Relaxed point defects in Pd7In (I4/mmm)

Each is one defect in a periodic cell, named by the atoms that it adds and removes. Nearby atoms may have rearranged, and its site needn't be the most stable one. Unless it was free, the lattice is the bulk crystal's, which may come from another functional.

One interstitial Pd atom (In9Pd64), relaxed in r2SCAN with the lattice free:
73
Lattice="-5.9296 -5.9753 8.0351 5.9295 -5.9753 8.035 -23.7183 0 16.0703" pbc="T T T"
Pd -2.061 -2.003 4.007
Pd -2.102 -4.071 6.011
Pd 1.945 -4.009 5.993
Pd -3.984 -1.999 6.008
Pd -5.924 -2.007 8.038
Pd -5.966 -5.972 8.086
Pd -2.003 -5.972 8.086
In -7.949 -3.984 8.064
In -3.984 -3.998 8.073
Pd -8.035 -5.972 9.992
Pd 0.067 -5.972 9.992
Pd -9.914 -3.939 10.024
Pd -3.984 -5.972 10.09
Pd -5.962 -3.945 10.059
Pd -11.882 -2.019 10.08
Pd -6.154 -5.972 11.788
Pd -1.815 -5.972 11.787
Pd 0.021 -7.978 12.042
Pd -11.838 -3.966 12.042
Pd -7.99 -3.966 12.042
Pd -13.857 -1.953 12.021
Pd -3.985 -7.897 12.129
Pd -9.914 -5.972 12.052
Pd 0.062 -10.046 14.046
Pd -6.117 -8.268 14.019
Pd -1.852 -8.268 14.019
Pd -11.922 -5.972 14.042
Pd -7.907 -5.972 14.042
Pd -9.914 -3.97 14.043
Pd -13.712 -3.677 14.019
Pd -15.844 -1.96 14.028
Pd -14.671 -5.972 14.055
Pd -5.158 -5.972 14.056
Pd -3.985 -7.874 15.96
Pd -15.844 -4.071 15.96
In -5.95 -9.959 16.099
Pd -7.974 -7.982 16.073
In -9.914 -5.972 16.052
In -21.773 -1.971 16.108
In -17.967 -5.972 16.386
In -13.721 -5.972 16.385
Pd -7.936 -9.92 18.094
Pd -13.876 -7.994 18.115
Pd -9.914 -7.995 18.128
Pd -15.843 -5.972 18.109
Pd -17.811 -3.95 18.115
Pd -21.773 -3.949 18.128
Pd -23.751 -2.024 18.094
Pd -19.905 -5.972 18.155
Pd -11.783 -5.972 18.155
Pd -15.844 -7.948 20.066
Pd -11.9 -7.928 20.056
Pd -21.773 -5.972 20.146
Pd -17.817 -5.972 20.059
Pd -13.87 -5.972 20.059
Pd -23.76 -4.016 20.056
Pd -19.787 -4.016 20.056
Pd -9.914 -10.023 20.164
Pd -12.046 -9.652 22.054
Pd -17.726 -7.874 22.081
Pd -13.961 -7.874 22.081
Pd -23.786 -5.972 22.093
Pd -19.76 -5.972 22.093
Pd -15.844 -5.972 22.08
Pd -17.784 -9.938 24.108
Pd -13.904 -9.938 24.108
In -23.738 -7.961 24.134
In -19.808 -7.961 24.134
Pd -21.773 -5.972 24.055
Pd -25.725 -8 26.129
Pd -21.773 -8.006 26.095
Pd -19.805 -9.926 26.15
Pd -21.773 -9.972 28.101
